Relaxed structures from a DFT study of these cases:
- an O vacancy with added S near the interface of amorphous HfO2 on amorphous InGa3Zn2O8
- an O vacancy near the interface of amorphous HfO2 on amorphous InGa3Zn2O8

They can include metastable forms and reference structures, such as a clean host or a free molecule. Learned potentials proposed many of the starting structures, and made any amorphous part.

A periodic cell (Ga30Hf40In10O159SZn20, charge +2), relaxed in r2SCAN:
260
Lattice="11 0 0 0 11 0 0 0 25.96" pbc="T T T"
Ga 0.929 4.816 0.257
O 0.679 1.312 0.359
Ga 1.891 9.321 0.561
O 4.595 5.714 0.74
O 4.365 10.991 0.667
O 0.699 7.946 0.773
O 3.555 8.455 0.913
Zn 4.821 1.891 1.016
O 10.324 5.801 0.978
In 9.743 2.462 1.076
O 7.712 9.968 1.345
Zn 7.309 0.863 1.738
O 1.902 5.509 1.724
O 7.249 5.882 1.706
Zn 7.15 7.974 1.802
In 9.817 9.867 1.831
O 1.066 10.349 1.907
Ga 1.434 1.32 2.105
Zn 5.782 4.595 2.123
Ga 4.567 9.792 2.115
O 3.198 2.041 2.184
O 6.261 2.636 2.163
O 0.626 3.072 2.348
Ga 0.558 6.777 2.295
O 9.136 7.81 2.297
O 9.358 0.896 2.462
Ga 8.945 5.598 2.55
In 3.515 6.804 2.465
O 8.912 3.723 2.558
Zn 2.712 3.856 2.721
O 5.295 8.099 2.867
O 5.801 0.085 3.029
O 1.737 7.882 3.182
O 4.299 4.965 3.401
O 3.369 10.181 3.465
O 10.624 5.809 3.581
Zn 4.071 1.024 3.716
Zn 7.591 2.866 3.66
Ga 1.518 9.702 3.705
Ga 0.228 4.085 3.881
O 1.189 0.805 4.016
O 10.338 9.697 3.978
O 8.181 6.107 4.275
In 10.099 0.856 4.486
In 9.102 7.995 4.453
Ga 6.775 10.7 4.522
O 1.96 4.293 4.566
Ga 5.506 7.93 4.721
O 7.147 8.934 4.704
O 8.032 1.055 4.931
O 3.508 6.992 4.889
O 10.261 3.009 5.014
O 6.621 3.608 5.109
Ga 3.494 5.142 5.164
O 3.72 1.951 5.305
Ga 7.231 5.245 5.552
O 1.662 9.469 5.582
O 5.9 6.482 5.74
In 1.896 1.261 5.983
O 5.941 0.287 6.06
Ga 2.813 8.175 6.088
Zn 5.071 2.969 6.157
O 9.749 7.998 6.418
O 4.624 8.787 6.371
O 10.802 0.379 6.526
Zn 0.033 9.395 6.651
Ga 7.503 1.247 6.779
Ga 10.414 3.497 6.784
O 4.072 4.596 6.842
O 10.554 5.282 7.124
Ga 4.758 10.47 7.157
O 1.015 2.685 7.259
O 7.925 5.275 7.282
O 3.047 0.103 7.44
Zn 5.687 7.294 7.433
O 9.064 2.378 7.524
Ga 9.102 6.706 7.55
O 6.31 2.423 7.602
O 2.055 7.658 7.689
O 8.29 10.865 7.841
Zn 0.934 6.072 8.068
Ga 9.946 0.722 8.185
O 7.396 7.769 8.233
In 7.658 3.681 8.74
Ga 4.2 4.76 8.747
O 0.376 9.962 8.661
O 5.697 10.559 8.762
Zn 1.865 2.702 8.88
O 4.55 6.781 8.925
Ga 7.42 9.517 8.877
Ga 2.187 10.437 8.926
Zn 5.36 1.624 9.12
O 10.217 7.076 9.097
O 3.787 2.953 9.159
O 2.34 5.622 9.424
Ga 2.85 7.547 9.417
O 5.954 4.676 9.595
O 3.437 9.333 9.741
O 9.282 4.257 9.885
O 1.951 0.889 9.987
O 9.976 1.169 10.033
Ga 10.698 8.794 9.967
O 7.226 1.999 10.121
O 8.912 9.439 10.137
In 6.26 6.664 10.266
Ga 9.566 5.958 10.466
O 6.374 8.895 10.545
O 1.225 3.328 10.59
O 1.315 7.917 10.579
Ga 4.893 10.096 10.744
Ga 8.416 0.89 11.007
O 4.834 1.025 10.965
O 8.158 6.87 11.129
Ga 1.786 5.103 11.175
Zn 0.608 0.45 11.262
In 3.104 2.21 11.305
In 10.364 3.193 11.485
Zn 6.099 2.551 11.616
O 3.376 4.265 11.609
O 10.931 5.469 11.594
Ga 7.943 8.762 11.666
O 0.011 9.659 11.834
O 5.136 6.671 12.036
O 7.864 10.655 12.244
Ga 1.051 8.142 12.482
O 10.544 1.308 12.648
O 4.667 9.777 12.56
O 7.766 1.998 12.704
Ga 4.58 5.087 12.665
O 2.049 6.414 12.765
O 2.32 1.03 12.871
S 8.301 3.599 12.928
O 5.45 3.524 13.076
Zn 5.583 8.194 13.231
O 0.773 3.688 13.259
Zn 9.991 10.453 13.302
O 10.531 7.502 13.412
O 7.511 8.264 13.376
Zn 3.21 10.412 13.614
Hf 0.233 5.582 13.741
O 2.053 8.727 13.987
Hf 7.091 0.483 14.182
Hf 1.051 1.951 14.218
Zn 8.785 7.306 14.429
O 4.043 5.239 14.463
O 9.464 5.397 14.67
Hf 3.074 7.041 14.708
O 8.759 10.471 14.779
O 5.293 1.594 14.897
O 4.897 7.833 15.01
O 0.393 0.075 15.141
Hf 5.042 3.609 15.198
O 10.367 2.481 15.325
O 1.443 5.873 15.294
O 6.046 10.253 15.358
O 7.916 1.79 15.459
O 2.45 2.646 15.47
Hf 8.718 3.741 15.551
O 3.015 10.553 15.561
O 6.741 4.486 15.803
Hf 9.642 0.768 16.101
O 7.96 7.471 16.261
Hf 1.321 9.561 16.3
Hf 4.619 0.381 16.429
Hf 6.219 8.56 16.483
O 2.623 7.698 16.639
O 10.908 7.899 16.674
O 4.43 3.538 17.093
O 0.47 4.105 17.103
Hf 0.996 6.2 17.258
Hf 2.264 3.121 17.385
O 8.803 4.428 17.395
O 10.288 10.294 17.456
O 5.484 7.056 17.649
O 6.086 1.085 17.705
Hf 7.08 5.624 17.68
O 4.85 9.632 17.693
Hf 9.21 8.387 17.802
O 3.496 1.441 17.909
O 9.472 1.787 17.883
O 7.534 9.581 17.879
O 2.064 9.995 18.017
O 2.494 5.067 18.164
Hf 3.697 8.012 18.489
O 1.045 1.821 18.565
Hf 10.3 3.59 18.742
Hf 5.333 2.683 18.823
O 8.304 6.798 18.773
O 10.865 5.745 18.912
O 6.298 4.457 18.974
O 1.726 7.49 19.063
Hf 10.255 0.439 19.215
Hf 6.645 10.948 19.343
Hf 2.76 0.37 19.466
O 10.214 8.38 19.559
O 7.066 1.971 19.87
O 3.936 6.504 19.886
O 4.759 0.9 20.059
O 8.962 4.412 20.066
Hf 1.86 5.63 20.08
O 3.439 9.403 20.088
O 8.572 10.72 20.11
O 0.866 3.874 20.279
O 0.861 10.773 20.282
Hf 9.538 6.362 20.448
O 9.967 2.052 20.465
O 4.354 3.458 20.454
Hf 0.96 8.744 20.61
O 6.294 9.719 20.986
O 2.474 1.633 21.13
Hf 7.797 3.216 21.262
O 0.467 6.747 21.338
Hf 4.743 5.307 21.364
O 8.212 7.629 21.354
Hf 0.644 2.277 21.548
O 6.719 4.887 21.803
O 2.694 5.514 21.897
Hf 4.479 9.006 21.904
Hf 8.265 9.567 21.856
Hf 4.326 1.987 22.045
O 10.406 9.418 21.989
O 5.409 7.156 22.122
O 2.38 8.396 22.147
O 9.176 5.523 22.37
O 6.322 2.138 22.504
O 4.289 10.929 22.525
Hf 7.343 6.616 22.934
O 8.775 2.781 22.981
O 4.338 3.95 22.97
O 0.541 3.468 23.131
O 0.537 0.914 23.228
Hf 1.703 6.757 23.185
O 7.381 8.637 23.525
O 8.799 10.726 23.517
Hf 10.786 10.144 23.812
Hf 9.712 4.37 23.927
O 3.25 1.694 24.03
O 0.388 8.18 24.012
O 4.373 8.902 24.036
Hf 7.174 2.159 24.41
O 3.204 6.351 24.449
O 5.909 5.905 24.473
O 0.389 5.766 24.556
Hf 3.993 10.841 24.575
O 6.139 0.265 24.651
Hf 1.342 2.183 24.67
O 8.634 6.391 24.657
Hf 4.222 4.454 24.877
O 1.982 10.253 24.951
O 8.122 3.84 25.15
Hf 7.583 9.956 25.174
O 5.495 2.959 25.418
Hf 10.251 7.332 25.449
Hf 4.757 7.431 25.372
O 10.755 3.475 25.537
O 2.403 3.804 25.522
O 9.692 9.391 25.571
Zn 7.296 5.431 25.827
O 8.259 1.201 25.881
O 6.426 8.338 25.945

A periodic cell (Ga30Hf40In10O159SZn20, charge +4, net moment 2 μB), relaxed in r2SCAN:
260
Lattice="11 0 0 0 11 0 0 0 25.96" pbc="T T T"
O 0.67 1.292 0.346
Ga 0.918 4.781 0.296
Ga 1.898 9.315 0.568
O 4.602 5.7 0.742
O 4.37 10.985 0.667
O 0.679 7.963 0.793
O 3.562 8.448 0.912
Zn 4.839 1.882 1.02
O 10.335 5.792 0.989
In 9.718 2.466 1.06
O 7.732 9.954 1.342
Zn 7.324 0.85 1.746
O 1.915 5.514 1.734
O 7.26 5.882 1.712
Zn 7.16 7.976 1.795
In 9.838 9.856 1.824
O 1.09 10.354 1.916
Ga 1.445 1.326 2.076
Zn 5.793 4.595 2.11
Ga 4.578 9.788 2.114
O 3.208 2.042 2.167
O 6.271 2.644 2.187
O 0.645 3.096 2.294
Ga 0.58 6.791 2.304
O 9.139 7.802 2.313
O 9.375 0.894 2.44
In 3.534 6.803 2.459
O 8.942 3.737 2.574
Ga 8.954 5.62 2.562
Zn 2.736 3.853 2.714
O 5.316 8.097 2.86
O 5.825 0.082 3.013
O 1.769 7.89 3.187
O 4.318 4.954 3.405
O 3.399 10.193 3.481
O 10.639 5.833 3.591
Zn 4.109 1.037 3.695
Zn 7.594 2.91 3.671
Ga 1.551 9.713 3.707
Ga 0.228 4.098 3.82
O 1.203 0.842 3.999
O 10.348 9.71 3.986
O 8.202 6.109 4.311
In 10.113 0.869 4.454
In 9.105 8.011 4.461
Ga 6.793 10.713 4.515
O 1.951 4.284 4.569
Ga 5.523 7.922 4.71
O 7.151 8.951 4.732
O 8.05 1.079 4.901
O 3.561 6.99 4.879
O 10.293 3.038 4.994
Ga 3.497 5.134 5.141
O 3.762 2.057 5.232
O 6.739 3.601 5.229
Ga 7.277 5.283 5.629
O 1.668 9.455 5.58
O 5.938 6.518 5.789
In 1.916 1.451 5.902
O 5.932 0.373 6.016
Ga 2.839 8.18 6.053
Zn 5.101 3.006 6.166
O 9.761 8.038 6.428
O 4.63 8.843 6.358
O 10.85 0.443 6.506
Zn 0.033 9.448 6.615
Ga 7.481 1.359 6.714
Ga 10.41 3.589 6.736
O 4.04 4.596 6.838
Ga 4.745 10.549 7.101
O 1.024 2.806 7.233
O 10.539 5.328 7.277
O 3.046 0.224 7.357
O 7.933 5.386 7.392
Zn 5.753 7.443 7.426
O 9.03 2.513 7.464
Ga 9.111 6.821 7.612
O 2.103 7.58 7.645
O 6.301 2.453 7.667
O 8.293 10.974 7.78
Zn 1.124 5.949 7.934
Ga 9.933 0.878 8.061
O 7.434 7.941 8.298
O 0.432 9.893 8.639
Ga 4.232 4.765 8.716
O 5.674 10.623 8.732
Zn 1.896 2.697 8.839
In 7.653 3.697 8.791
Ga 2.196 10.501 8.809
O 4.587 6.834 8.872
Ga 7.369 9.72 8.86
Zn 5.4 1.66 9.189
O 3.805 2.966 9.19
O 10.169 7.232 9.201
O 2.438 5.602 9.432
Ga 2.901 7.558 9.362
O 5.952 4.721 9.573
O 3.425 9.364 9.599
O 10.112 1.291 9.836
O 1.948 0.89 9.944
Ga 10.923 8.771 9.991
O 9.151 4.324 10.1
In 6.242 6.704 10.199
O 7.372 2.028 10.254
O 8.665 9.919 10.371
Ga 9.627 6.035 10.514
O 1.253 3.351 10.555
O 1.45 7.856 10.636
O 6.264 8.9 10.583
Ga 4.782 10.069 10.736
Ga 8.602 0.775 10.972
O 4.77 0.967 10.966
O 8.169 6.984 11.062
Zn 0.564 0.442 11.197
Ga 1.85 5.091 11.167
In 3.077 2.179 11.26
In 10.365 3.126 11.362
O 10.979 5.446 11.594
Ga 7.848 8.755 11.603
Zn 6.225 2.09 11.841
O 3.358 4.172 11.762
O 0.01 9.595 11.8
O 5.312 6.534 12.082
O 10.022 1.157 12.319
O 7.281 0.476 12.403
Ga 1.08 8.067 12.52
O 4.39 9.594 12.481
S 7.767 4.79 12.636
Ga 4.706 4.942 12.662
O 2.07 0.985 12.768
O 2.058 6.355 12.802
O 8.503 3.496 12.966
O 5.657 3.397 13.103
O 0.559 3.538 13.219
Zn 5.531 8.185 13.206
O 7.501 8.483 13.341
O 10.504 7.433 13.386
Zn 10.11 10.4 13.407
Zn 3.072 10.371 13.577
Hf 0.22 5.504 13.74
O 1.984 8.646 14.077
Hf 1.101 1.941 14.314
Hf 6.971 0.435 14.356
O 4.087 5.129 14.436
Zn 8.812 7.422 14.428
O 9.478 5.365 14.71
Hf 3.079 6.933 14.715
O 8.714 10.435 14.768
O 0.32 0.015 14.988
O 5.212 1.532 14.991
O 4.906 7.719 14.981
O 10.369 2.412 15.301
Hf 5.05 3.548 15.27
O 1.443 5.76 15.286
O 7.909 1.818 15.444
O 5.892 10.132 15.356
O 2.463 2.681 15.476
O 2.892 10.647 15.479
Hf 8.742 3.729 15.604
O 6.775 4.45 15.784
Hf 9.615 0.727 16.088
O 7.96 7.459 16.198
Hf 1.299 9.494 16.277
Hf 4.514 0.263 16.508
Hf 6.197 8.476 16.491
O 2.598 7.645 16.621
O 10.881 7.843 16.637
O 4.437 3.55 17.135
O 0.444 4.054 17.093
Hf 0.96 6.151 17.253
Hf 2.245 3.117 17.436
O 8.795 4.363 17.416
O 10.348 10.256 17.392
O 5.468 6.975 17.64
O 6.05 1.019 17.688
Hf 7.048 5.561 17.704
O 4.829 9.549 17.701
Hf 9.2 8.346 17.792
O 7.53 9.543 17.839
O 3.483 1.437 17.925
O 9.452 1.731 17.86
O 2.134 9.98 17.938
O 2.468 5.05 18.16
O 1.026 1.792 18.527
Hf 3.656 7.953 18.508
O 8.288 6.753 18.736
Hf 5.324 2.622 18.846
Hf 10.298 3.534 18.774
O 10.843 5.697 18.907
O 6.326 4.385 19.003
O 1.691 7.465 19.053
Hf 10.253 0.388 19.196
Hf 6.646 10.908 19.345
Hf 2.759 0.323 19.48
O 10.194 8.348 19.538
O 7.06 1.916 19.864
O 3.902 6.455 19.888
O 4.749 0.855 20.055
O 8.963 4.365 20.082
Hf 1.833 5.606 20.094
O 3.425 9.361 20.079
O 8.576 10.67 20.082
O 0.865 10.708 20.229
O 0.878 3.826 20.253
O 9.993 1.995 20.436
O 4.352 3.425 20.464
Hf 9.513 6.329 20.452
Hf 0.931 8.699 20.642
O 6.289 9.698 20.985
O 2.457 1.595 21.118
Hf 7.746 3.2 21.268
O 0.44 6.706 21.335
O 8.191 7.606 21.333
Hf 4.715 5.279 21.397
Hf 0.634 2.245 21.563
O 6.696 4.87 21.808
O 2.662 5.474 21.906
Hf 4.468 8.982 21.913
Hf 8.258 9.541 21.858
O 10.405 9.391 21.984
Hf 4.303 1.964 22.066
O 5.389 7.133 22.118
O 2.37 8.354 22.141
O 9.156 5.515 22.368
O 6.299 2.12 22.5
O 4.271 10.907 22.522
Hf 7.334 6.602 22.939
O 8.755 2.777 22.964
O 4.321 3.93 22.985
O 0.53 3.456 23.122
O 0.536 0.893 23.222
Hf 1.697 6.721 23.209
O 7.38 8.616 23.518
O 8.803 10.705 23.509
Hf 10.788 10.121 23.821
Hf 9.704 4.359 23.927
O 3.244 1.676 24.025
O 0.389 8.157 24.012
O 4.368 8.884 24.033
Hf 7.162 2.144 24.411
O 5.912 5.89 24.475
O 3.207 6.333 24.453
O 6.136 0.249 24.639
O 0.385 5.744 24.568
Hf 3.99 10.823 24.579
Hf 1.336 2.174 24.671
O 8.636 6.372 24.659
Hf 4.215 4.44 24.898
O 1.979 10.234 24.949
O 8.127 3.817 25.16
Hf 7.587 9.948 25.174
O 5.497 2.946 25.423
Hf 4.764 7.421 25.372
O 10.748 3.458 25.527
O 2.396 3.786 25.535
Hf 10.253 7.31 25.455
O 9.695 9.377 25.563
Zn 7.303 5.415 25.833
O 8.245 1.184 25.877
O 6.428 8.335 25.94

A periodic cell (Ga30Hf40In10O159SZn20, charge +2), relaxed in r2SCAN:
260
Lattice="11 0 0 0 11 0 0 0 25.96" pbc="T T T"
Ga 0.935 4.808 0.273
O 0.678 1.307 0.353
Ga 1.898 9.326 0.562
O 4.603 5.714 0.74
O 4.361 10.994 0.661
O 0.696 7.961 0.774
O 3.561 8.457 0.91
Zn 4.832 1.892 1.015
O 10.336 5.805 0.981
In 9.73 2.482 1.067
O 7.728 9.971 1.344
Zn 7.323 0.869 1.736
O 1.913 5.522 1.726
O 7.254 5.892 1.711
Zn 7.158 7.986 1.806
In 9.831 9.874 1.822
O 1.08 10.359 1.906
Ga 1.439 1.332 2.09
Zn 5.79 4.601 2.116
Ga 4.572 9.797 2.108
O 3.204 2.047 2.166
O 6.277 2.647 2.163
O 0.64 3.098 2.313
Ga 0.57 6.794 2.293
O 9.144 7.814 2.3
O 9.372 0.91 2.445
In 3.528 6.811 2.465
O 8.935 3.747 2.57
Ga 8.949 5.628 2.559
Zn 2.726 3.858 2.715
O 5.309 8.109 2.86
O 5.808 0.094 3
O 1.752 7.899 3.173
O 4.309 4.958 3.393
O 3.383 10.192 3.468
O 10.633 5.836 3.583
Zn 4.084 1.032 3.705
Zn 7.595 2.904 3.665
Ga 1.529 9.72 3.704
Ga 0.225 4.105 3.841
O 1.198 0.838 4.002
O 10.341 9.72 3.966
O 8.188 6.132 4.287
In 10.105 0.873 4.47
In 9.113 8.018 4.459
Ga 6.786 10.719 4.495
O 1.95 4.306 4.559
Ga 5.521 7.945 4.716
O 7.157 8.959 4.694
O 8.033 1.084 4.896
O 3.541 6.994 4.853
O 10.293 3.032 5
O 6.663 3.648 5.138
Ga 3.499 5.143 5.141
O 3.726 2.05 5.236
Ga 7.256 5.292 5.597
O 1.651 9.449 5.565
O 5.923 6.532 5.777
In 1.894 1.425 5.938
O 5.912 0.344 5.994
Ga 2.828 8.18 6.041
Zn 5.082 3.008 6.144
O 4.623 8.826 6.338
O 9.747 8.047 6.424
O 10.847 0.427 6.503
Ga 7.467 1.299 6.734
Zn 0.046 9.428 6.66
Ga 10.392 3.58 6.756
O 4.045 4.608 6.825
O 10.533 5.356 7.148
Ga 4.734 10.525 7.099
O 1.007 2.795 7.26
O 7.921 5.363 7.336
O 3.03 0.189 7.357
O 9.019 2.466 7.431
Zn 5.73 7.395 7.451
O 6.278 2.443 7.597
Ga 9.088 6.805 7.597
O 2.088 7.6 7.624
O 8.302 10.908 7.755
Zn 1.069 5.974 7.914
Ga 9.92 0.85 8.071
O 7.423 7.909 8.284
O 0.434 9.899 8.646
Ga 4.2 4.744 8.723
O 5.679 10.588 8.698
In 7.636 3.66 8.764
Ga 2.202 10.499 8.848
Zn 1.863 2.672 8.89
O 4.567 6.811 8.905
Ga 7.368 9.68 8.884
Zn 5.413 1.625 9.167
O 3.795 2.944 9.162
O 10.153 7.237 9.172
O 2.37 5.59 9.356
Ga 2.872 7.553 9.355
O 5.944 4.698 9.54
O 3.439 9.35 9.591
O 10.115 1.257 9.838
O 9.258 4.367 9.823
O 1.99 0.894 9.979
O 7.339 1.841 10.029
Ga 10.864 8.792 10.003
In 6.237 6.656 10.247
O 8.737 9.841 10.368
Ga 9.587 6.019 10.479
O 1.21 3.329 10.59
O 1.422 7.847 10.603
O 6.295 8.915 10.577
Ga 4.789 10.072 10.746
Ga 8.613 0.757 10.977
O 4.78 0.96 10.953
Ga 1.774 5.114 11.108
O 8.15 6.936 11.087
Zn 0.608 0.471 11.229
In 3.148 2.237 11.315
In 10.295 3.147 11.35
O 3.343 4.298 11.594
O 10.959 5.489 11.569
Ga 7.87 8.716 11.622
Zn 6.303 2.176 11.749
O 0.055 9.591 11.805
O 5.272 6.559 12.09
O 10.098 1.102 12.346
O 7.309 0.479 12.367
S 8.086 3.729 12.372
Ga 1.065 8.063 12.514
O 4.344 9.55 12.457
Ga 4.674 4.949 12.618
O 2.127 1.011 12.794
O 2.029 6.386 12.807
O 5.279 3.266 13.04
O 0.585 3.567 13.236
Zn 5.542 8.206 13.205
O 10.479 7.448 13.392
O 7.509 8.427 13.355
Zn 10.139 10.379 13.41
Zn 3.082 10.381 13.58
Hf 0.167 5.508 13.722
O 7.899 2.878 13.788
O 1.954 8.671 14.091
Hf 1.064 1.95 14.292
Hf 7.084 0.697 14.36
O 4.073 5.195 14.41
Zn 8.75 7.282 14.39
O 9.431 5.313 14.687
Hf 3.058 6.959 14.69
O 8.754 10.556 14.721
O 5.272 1.613 15.037
O 4.876 7.812 14.984
O 0.372 10.998 15.038
Hf 5.054 3.616 15.226
O 10.349 2.39 15.322
O 1.408 5.786 15.273
O 6.031 10.258 15.332
O 2.42 2.654 15.484
O 2.971 10.599 15.503
Hf 8.687 3.665 15.603
O 6.731 4.512 15.844
O 7.915 1.713 15.9
Hf 9.655 0.704 16.162
O 7.971 7.476 16.213
Hf 1.337 9.495 16.268
Hf 6.225 8.545 16.432
Hf 4.587 0.307 16.464
O 2.608 7.633 16.625
O 10.901 7.858 16.659
O 4.412 3.562 17.108
O 0.448 4.045 17.122
Hf 0.97 6.154 17.238
Hf 2.263 3.107 17.43
O 8.76 4.362 17.46
O 10.363 10.249 17.472
O 5.493 7.044 17.624
O 6.049 1.042 17.74
Hf 7.054 5.598 17.707
O 4.866 9.584 17.67
Hf 9.211 8.357 17.797
O 3.516 1.44 17.905
O 9.571 1.744 17.948
O 7.558 9.575 17.855
O 2.157 9.957 17.96
O 2.473 5.052 18.16
Hf 3.69 7.993 18.473
O 1.124 1.769 18.611
Hf 5.326 2.66 18.828
Hf 10.278 3.564 18.776
O 8.305 6.782 18.76
O 10.853 5.729 18.909
O 6.263 4.465 19.03
O 1.716 7.479 19.062
Hf 10.271 0.388 19.264
Hf 6.651 10.933 19.347
Hf 2.763 0.355 19.457
O 10.206 8.365 19.564
O 7.069 1.961 19.866
O 3.931 6.478 19.861
O 4.756 0.887 20.07
O 8.965 4.395 20.107
Hf 1.859 5.624 20.076
O 3.462 9.374 20.079
O 8.568 10.702 20.119
O 0.874 3.862 20.272
O 0.9 10.712 20.266
O 9.994 2.013 20.499
O 4.325 3.43 20.45
Hf 9.534 6.354 20.453
Hf 0.965 8.706 20.62
O 6.297 9.707 20.992
O 2.473 1.596 21.149
Hf 7.779 3.2 21.28
Hf 4.751 5.287 21.337
O 0.463 6.721 21.342
O 8.2 7.617 21.348
Hf 0.663 2.285 21.563
O 6.718 4.871 21.821
O 2.704 5.508 21.888
Hf 4.484 8.991 21.898
Hf 8.262 9.552 21.863
Hf 4.321 1.969 22.048
O 10.406 9.414 21.985
O 5.407 7.137 22.107
O 2.384 8.375 22.147
O 9.177 5.534 22.384
O 6.323 2.122 22.507
O 4.293 10.914 22.526
Hf 7.341 6.607 22.938
O 8.768 2.788 22.996
O 4.343 3.942 22.962
O 0.548 3.479 23.138
O 0.535 0.916 23.233
Hf 1.71 6.738 23.189
O 7.382 8.625 23.529
O 8.801 10.718 23.516
Hf 10.791 10.139 23.81
Hf 9.713 4.374 23.938
O 3.254 1.686 24.03
O 0.393 8.171 24.004
O 4.377 8.889 24.034
Hf 7.173 2.157 24.418
O 3.212 6.343 24.45
O 5.916 5.901 24.476
O 0.396 5.763 24.564
Hf 3.995 10.829 24.572
O 6.142 0.262 24.652
Hf 1.347 2.182 24.674
O 8.637 6.385 24.668
Hf 4.226 4.451 24.867
O 1.983 10.246 24.944
O 8.136 3.83 25.178
Hf 7.589 9.955 25.175
O 5.502 2.961 25.418
Hf 10.258 7.329 25.448
Hf 4.764 7.428 25.375
O 10.763 3.474 25.536
O 2.41 3.802 25.525
O 9.699 9.391 25.564
Zn 7.302 5.428 25.835
O 8.261 1.195 25.877
O 6.427 8.344 25.949
